Relaxed structures: I4/mmm TiH2(101) on Fm-3m Au(100)

12 cells of TiH2(101) on 12 of Au(100), with [11-1] along [01-2]; the film is strained by +1.3% and −0.5% in the plane and −0.5% along its normal. The learned potential PET-MAD placed the film on the substrate, for up to three pairs of terminations. DFT then relaxed up to 6 Å on each side of the interface, with the rest of the substrate held and the rest of the film rigid, and the same atoms of each slab alone.

The interface (72 Au, 96 H and 48 Ti atoms), relaxed in r2SCAN+rVV10:
216
Lattice="2.9074 8.722 0 -11.6294 0 0 0 0 34.56" pbc="T T F"
Au -10.173 1.448 6.713
Au -7.266 1.448 6.713
Au -4.358 1.448 6.713
Au -1.451 1.448 6.713
Au -10.173 4.355 6.713
Au -7.266 4.355 6.713
Au -4.358 4.355 6.713
Au -1.451 4.355 6.713
Au -7.266 7.262 6.713
Au -4.358 7.262 6.713
Au -1.451 7.262 6.713
Au 1.456 7.262 6.713
Au -8.721 2.9 8.75
Au -5.814 2.9 8.75
Au -2.906 2.9 8.75
Au 0.001 2.9 8.75
Au -8.721 5.807 8.75
Au -5.814 5.807 8.75
Au -2.906 5.807 8.75
Au 0.001 5.807 8.75
Au -8.721 8.715 8.75
Au -5.814 8.715 8.75
Au -2.906 8.715 8.75
Au 0.001 8.715 8.75
Au -10.169 1.457 10.818
Au -7.262 1.457 10.818
Au -4.354 1.457 10.818
Au -1.447 1.457 10.818
Au -10.169 4.364 10.818
Au -7.262 4.364 10.818
Au -4.354 4.364 10.818
Au -1.447 4.364 10.818
Au -7.262 7.271 10.818
Au -4.354 7.271 10.818
Au -1.447 7.271 10.818
Au 1.46 7.271 10.818
Au -8.792 0.024 12.843
Au -5.854 0.066 12.841
Au 0.052 2.847 12.846
Au -8.649 2.908 12.83
Au -2.921 5.808 12.81
Au 0.022 5.809 12.814
Au -2.93 0.02 12.918
Au -2.866 2.891 12.932
Au -5.743 2.958 12.89
Au -8.699 5.82 12.904
Au -5.812 5.842 12.912
Au 2.852 8.698 12.897
Au -1.67 7.26 14.821
Au -7.287 1.552 14.949
Au -9.98 4.216 14.898
Au -1.208 4.327 14.852
Au -4.519 7.461 14.905
Au -1.421 1.343 15.025
Au -10.144 1.408 14.982
Au -4.404 1.53 14.992
Au -7.06 4.38 14.996
Au -4.093 4.552 15.015
Au 1.187 7.089 15.007
Au -7.47 7.299 15.013
Au -6.025 0.603 17.225
Au 0.126 2.35 17.218
Au -8.384 2.955 17.172
Au -5.253 3.518 17.247
Au -6.215 8.681 17.194
Au -2.95 1.482 17.33
Au 1.137 5.234 17.324
Au -7.291 5.824 17.337
Au -4.119 6.429 17.339
Au 2.258 8.121 17.267
Au -2.092 4.385 17.358
Au -0.92 7.291 17.368
H -9.618 1.682 19.007
H -6.487 2.371 19.043
H -1.127 0.942 19.119
H -3.351 3.083 19.135
H -0.189 3.841 19.128
H -8.668 4.578 19.105
H -5.525 5.265 19.132
H -7.668 7.492 19.117
H -4.529 8.183 19.103
H -4.291 0.176 19.172
H -2.375 5.981 19.192
H 0.801 6.748 19.183
Ti -10.979 0.515 19.422
Ti -7.86 1.198 19.401
Ti -10.05 3.406 19.44
Ti -4.73 1.893 19.471
Ti -1.567 2.659 19.489
Ti -6.92 4.088 19.462
Ti -3.778 4.793 19.524
Ti -0.6 5.561 19.512
Ti -9.059 6.322 19.467
Ti -5.914 7.012 19.466
Ti -2.771 7.713 19.484
Ti 0.405 8.481 19.486
H -9.236 0.036 20.169
H -6.116 0.735 20.182
H -2.947 1.474 20.209
H 0.215 2.216 20.183
H -8.291 2.915 20.171
H -5.16 3.622 20.204
H -1.986 4.373 20.224
H 1.181 5.12 20.203
H -7.307 5.835 20.2
H -4.168 6.55 20.214
H -1 7.292 20.218
H 2.17 8.044 20.192
H -11.015 0.51 21.392
H -7.874 1.226 21.382
H -4.728 1.943 21.419
H -1.57 2.678 21.429
H -10.05 3.413 21.402
H -6.911 4.131 21.413
H -3.762 4.852 21.448
H -0.603 5.588 21.441
H -9.08 6.324 21.416
H -5.936 7.047 21.414
H -2.788 7.765 21.426
H 0.37 8.496 21.426
Ti -9.254 0.058 22.069
Ti -6.116 0.771 22.079
Ti -2.957 1.497 22.093
Ti 0.201 2.229 22.081
Ti -8.293 2.946 22.073
Ti -5.151 3.665 22.094
Ti -1.988 4.399 22.103
Ti 1.17 5.135 22.089
Ti -7.317 5.862 22.083
Ti -4.174 6.587 22.094
Ti -1.015 7.317 22.098
Ti 2.145 8.054 22.084
H -4.354 0.352 22.702
H -1.193 1.082 22.702
H -9.677 1.806 22.699
H -6.54 2.524 22.701
H -3.386 3.253 22.706
H -0.223 3.985 22.703
H -8.704 4.708 22.699
H -5.564 5.434 22.702
H -2.411 6.165 22.704
H 0.75 6.897 22.701
H -7.732 7.625 22.698
H -4.597 8.348 22.699
H -9.287 0.181 23.999
H -6.137 0.908 23.999
H -2.987 1.635 23.999
H 0.162 2.362 23.999
H -8.318 3.089 23.999
H -5.168 3.815 23.999
H -2.018 4.542 23.999
H 1.131 5.269 23.999
H -7.348 5.996 23.999
H -4.199 6.723 23.999
H -1.049 7.45 23.999
H 2.1 8.176 23.999
Ti -4.379 0.477 24.606
Ti -1.229 1.204 24.606
Ti -9.709 1.931 24.606
Ti -6.559 2.657 24.606
Ti -3.41 3.384 24.606
Ti -0.26 4.111 24.606
Ti -8.74 4.838 24.606
Ti -5.59 5.565 24.606
Ti -2.441 6.292 24.606
Ti 0.709 7.018 24.606
Ti -7.771 7.745 24.606
Ti -4.621 8.472 24.606
H -2.617 0.042 25.255
H -11.097 0.769 25.255
H -7.947 1.496 25.255
H -4.798 2.223 25.255
H -1.648 2.95 25.255
H -10.128 3.676 25.255
H -6.978 4.403 25.255
H -3.828 5.13 25.255
H -0.679 5.857 25.255
H -9.159 6.584 25.255
H -6.009 7.311 25.255
H -2.859 8.037 25.255
H -4.397 0.549 26.514
H -1.247 1.276 26.514
H -9.727 2.003 26.514
H -6.577 2.73 26.514
H -3.428 3.457 26.514
H -0.278 4.184 26.514
H -8.758 4.91 26.514
H -5.608 5.637 26.514
H -2.459 6.364 26.514
H 0.691 7.091 26.514
H -7.789 7.818 26.514
H -4.639 8.545 26.514
Ti -2.636 0.118 27.097
Ti -11.115 0.845 27.097
Ti -7.966 1.571 27.097
Ti -4.816 2.298 27.097
Ti -1.667 3.025 27.097
Ti -10.146 3.752 27.097
Ti -6.997 4.479 27.097
Ti -3.847 5.205 27.097
Ti -0.697 5.932 27.097
Ti -9.177 6.659 27.097
Ti -6.027 7.386 27.097
Ti -2.878 8.113 27.097
H -9.346 0.379 27.879
H -6.196 1.106 27.879
H -3.046 1.833 27.879
H 0.103 2.56 27.879
H -8.377 3.287 27.879
H -5.227 4.014 27.879
H -2.077 4.74 27.879
H 1.072 5.467 27.879
H -7.407 6.194 27.879
H -4.258 6.921 27.879
H -1.108 7.648 27.879
H 2.041 8.375 27.879

The strained slab of I4/mmm TiH2(101) alone (96 H and 48 Ti atoms), relaxed in r2SCAN+rVV10:
144
Lattice="2.9074 8.722 0 -11.6294 0 0 0 0 22.4" pbc="T T F"
H -1.077 0.702 6.587
H -9.556 1.429 6.587
H -6.407 2.155 6.587
H -3.257 2.882 6.587
H -0.107 3.609 6.587
H -8.587 4.336 6.587
H -5.438 5.063 6.587
H -2.288 5.79 6.587
H 0.862 6.517 6.587
H -7.618 7.243 6.587
H -4.468 7.97 6.587
H -1.319 8.697 6.587
Ti -10.934 0.233 7.427
Ti -7.784 0.959 7.427
Ti -4.634 1.686 7.427
Ti -1.485 2.413 7.427
Ti -9.965 3.14 7.427
Ti -6.815 3.866 7.427
Ti -3.665 4.593 7.427
Ti -0.516 5.321 7.427
Ti -8.996 6.047 7.427
Ti -5.846 6.774 7.427
Ti -2.696 7.501 7.427
Ti 0.453 8.228 7.427
H -6.027 0.537 7.997
H -2.877 1.264 7.997
H 0.272 1.991 7.997
H -8.208 2.718 7.997
H -5.058 3.445 7.997
H -1.908 4.172 7.997
H 1.241 4.899 7.997
H -7.239 5.625 7.997
H -4.089 6.352 7.997
H -0.939 7.079 7.997
H 2.21 7.806 7.997
H -6.269 8.533 7.997
H -10.98 0.383 9.287
H -7.83 1.11 9.287
H -4.681 1.837 9.287
H -1.531 2.564 9.287
H -10.011 3.291 9.287
H -6.861 4.018 9.287
H -3.711 4.744 9.287
H -0.562 5.471 9.287
H -9.042 6.198 9.287
H -5.892 6.925 9.287
H -2.742 7.652 9.287
H 0.407 8.379 9.287
Ti -6.073 0.685 9.948
Ti -2.923 1.412 9.948
Ti 0.226 2.139 9.948
Ti -8.253 2.866 9.948
Ti -5.104 3.593 9.948
Ti -1.954 4.319 9.948
Ti 1.196 5.046 9.948
Ti -7.284 5.773 9.948
Ti -4.135 6.5 9.948
Ti -0.985 7.227 9.948
Ti 2.165 7.954 9.948
Ti -6.315 8.68 9.948
H -4.315 0.26 10.558
H -1.165 0.987 10.558
H -9.645 1.714 10.558
H -6.495 2.441 10.559
H -3.346 3.168 10.558
H -0.196 3.894 10.558
H -8.676 4.621 10.558
H -5.526 5.348 10.559
H -2.377 6.075 10.558
H 0.773 6.802 10.558
H -7.707 7.529 10.558
H -4.557 8.255 10.559
H -9.269 0.131 11.839
H -6.119 0.857 11.839
H -2.969 1.584 11.839
H 0.18 2.311 11.839
H -8.3 3.038 11.839
H -5.15 3.765 11.839
H -2 4.492 11.839
H 1.149 5.219 11.839
H -7.33 5.945 11.839
H -4.181 6.672 11.839
H -1.031 7.399 11.839
H 2.118 8.126 11.839
Ti -4.361 0.426 12.446
Ti -1.211 1.153 12.446
Ti -9.691 1.88 12.446
Ti -6.541 2.607 12.446
Ti -3.392 3.334 12.446
Ti -0.242 4.061 12.446
Ti -8.722 4.787 12.446
Ti -5.572 5.514 12.446
Ti -2.423 6.241 12.446
Ti 0.727 6.968 12.446
Ti -7.753 7.695 12.446
Ti -4.603 8.422 12.446
H -11.079 0.719 13.095
H -7.929 1.445 13.095
H -4.78 2.172 13.095
H -1.63 2.899 13.095
H -10.11 3.626 13.095
H -6.96 4.353 13.095
H -3.811 5.08 13.095
H -0.661 5.806 13.095
H -9.141 6.533 13.095
H -5.991 7.26 13.095
H -2.841 7.987 13.095
H 0.308 8.714 13.095
H -4.379 0.499 14.353
H -1.229 1.226 14.353
H -9.709 1.953 14.353
H -6.559 2.679 14.353
H -3.41 3.406 14.353
H -0.26 4.133 14.353
H -8.74 4.86 14.353
H -5.59 5.587 14.353
H -2.441 6.314 14.353
H 0.709 7.04 14.353
H -7.771 7.767 14.353
H -4.621 8.494 14.353
Ti -2.618 0.067 14.937
Ti -11.097 0.794 14.937
Ti -7.948 1.521 14.937
Ti -4.798 2.248 14.937
Ti -1.649 2.974 14.937
Ti -10.128 3.701 14.937
Ti -6.979 4.428 14.937
Ti -3.829 5.155 14.937
Ti -0.679 5.882 14.937
Ti -9.159 6.609 14.937
Ti -6.01 7.335 14.937
Ti -2.86 8.062 14.937
H -9.328 0.329 15.719
H -6.178 1.056 15.719
H -3.028 1.783 15.719
H 0.121 2.51 15.719
H -8.359 3.236 15.719
H -5.209 3.963 15.719
H -2.059 4.69 15.719
H 1.09 5.417 15.719
H -7.389 6.144 15.719
H -4.24 6.87 15.719
H -1.09 7.597 15.719
H 2.059 8.324 15.719
